Relaxed structures: P63/mmc Ti(0001) on R-3m Tl2O(0001)

4 cells of Ti(0001) on 3 of Tl2O(0001), with [2-1-10] along [10-10]; the film is strained by +3.8% and +3.8% in the plane and −2.6% along its normal. The learned potential PET-MAD placed the film on the substrate, for up to three pairs of terminations. DFT then relaxed up to 6 Å on each side of the interface, with the rest of the substrate held and the rest of the film rigid, and the same atoms of each slab alone.

The interface (O12Ti20Tl24), relaxed in r2SCAN+rVV10:
56
Lattice="0 6.0838 0 -5.2687 -3.0419 0 0 0 48" pbc="T T F"
Tl -1.757 1.011 7.305
Tl -3.513 4.053 7.305
Tl 0 4.053 7.305
O -3.518 -0.004 8.813
O -1.762 3.038 8.813
O -0.006 6.079 8.813
Tl -3.513 2.027 10.328
Tl 0 2.027 10.328
Tl -1.756 5.069 10.328
Tl -3.513 0 13.669
Tl 0 0 13.669
Tl -1.756 3.042 13.669
O -1.756 -1.014 15.184
O -3.513 2.028 15.184
O 0 2.028 15.184
Tl -3.513 -2.028 16.694
Tl -1.756 1.014 16.694
Tl 0 4.056 16.694
Tl -3.513 0 20.042
Tl 0 0 20.042
Tl -1.756 3.042 20.042
O -1.756 -1.014 21.551
O -3.513 2.028 21.551
O 0 2.028 21.551
Tl -3.513 -2.028 23.066
Tl -1.756 1.014 23.066
Tl 0 4.056 23.066
Tl -5.213 -0.97 26.32
Tl -1.817 -0.976 26.325
Tl -3.51 1.967 26.325
O -1.456 1.179 27.914
O -3.509 3.729 27.916
O -0.282 4.233 27.905
Tl -3.504 -0.004 29.232
Tl -5.26 3.044 29.336
Tl -1.747 3.042 29.354
Ti -0.898 1.528 31.818
Ti -3.5 3.082 31.81
Ti -0.876 4.566 31.807
Ti -3.491 0.004 31.985
Ti -4.42 -1.537 34.017
Ti -1.703 -0.005 34.024
Ti -4.397 1.571 34.005
Ti -1.755 3.055 33.998
Ti -3.508 0.008 36.265
Ti -0.873 1.529 36.265
Ti -3.508 3.05 36.265
Ti -0.873 4.571 36.265
Ti -4.389 -1.516 38.564
Ti -1.755 0.005 38.564
Ti -4.389 1.526 38.564
Ti -1.755 3.047 38.564
Ti -3.52 0 40.675
Ti -0.886 1.521 40.675
Ti -3.52 3.042 40.675
Ti -0.886 4.563 40.675

The strained slab of P63/mmc Ti(0001) alone (Ti20), relaxed in r2SCAN+rVV10:
20
Lattice="0 6.0838 0 -5.2687 -3.0419 0 0 0 22.4" pbc="T T F"
Ti -3.494 0.017 6.821
Ti -0.854 1.537 6.82
Ti -3.494 3.065 6.819
Ti -0.857 4.583 6.817
Ti -4.373 -1.508 8.912
Ti -1.74 0.013 8.909
Ti -4.373 1.535 8.908
Ti -1.738 3.055 8.906
Ti -3.49 0.016 11.201
Ti -0.856 1.537 11.201
Ti -3.49 3.058 11.201
Ti -0.856 4.579 11.201
Ti -4.371 -1.508 13.5
Ti -1.737 0.013 13.5
Ti -4.371 1.534 13.5
Ti -1.737 3.055 13.5
Ti -3.503 0.008 15.611
Ti -0.868 1.529 15.611
Ti -3.503 3.05 15.611
Ti -0.868 4.571 15.611

The interface (O12Ti20Tl24), relaxed in r2SCAN+rVV10:
56
Lattice="0 6.0838 0 -5.2687 -3.0419 0 0 0 48" pbc="T T F"
Tl -3.511 -2.026 7.23
Tl -5.268 1.016 7.23
Tl -1.755 1.016 7.23
O -3.517 0.001 8.736
O -0.005 0.001 8.736
O -1.761 3.043 8.736
Tl -5.268 -1.009 10.253
Tl -1.755 -1.01 10.253
Tl -3.511 2.033 10.253
Tl -3.513 -2.028 13.686
Tl -1.756 1.014 13.686
Tl 0 4.056 13.686
O -3.513 0 15.195
O 0 0 15.195
O -1.756 3.042 15.195
Tl -1.756 -1.014 16.71
Tl -3.513 2.028 16.71
Tl 0 2.028 16.71
Tl -3.513 0 20.047
Tl 0 0 20.047
Tl -1.756 3.042 20.047
O -1.756 -1.014 21.562
O -3.513 2.028 21.562
O 0 2.028 21.562
Tl -3.513 -2.028 23.071
Tl -1.756 1.014 23.071
Tl 0 4.056 23.071
Tl -3.434 0.025 26.394
Tl -0.051 0.018 26.394
Tl -1.736 2.95 26.398
O -4.953 -0.87 27.974
O -3.786 2.183 27.965
O -1.74 4.716 27.977
Tl -1.734 0.985 29.315
Tl -5.247 0.99 29.421
Tl -3.491 4.033 29.404
Ti -4.398 -0.523 31.886
Ti -4.382 2.515 31.875
Ti -1.733 4.069 31.879
Ti -1.728 0.993 32.061
Ti -5.207 -2.055 34.095
Ti -2.653 -0.551 34.09
Ti -5.257 1.002 34.067
Ti -2.636 2.56 34.077
Ti -4.378 -0.524 36.336
Ti -1.743 0.997 36.336
Ti -4.378 2.518 36.336
Ti -1.743 4.039 36.336
Ti -5.259 -2.047 38.635
Ti -2.625 -0.527 38.635
Ti -5.259 0.994 38.635
Ti -2.625 2.515 38.635
Ti -4.391 -0.531 40.746
Ti -1.756 0.99 40.746
Ti -4.391 2.51 40.746
Ti -1.756 4.031 40.746
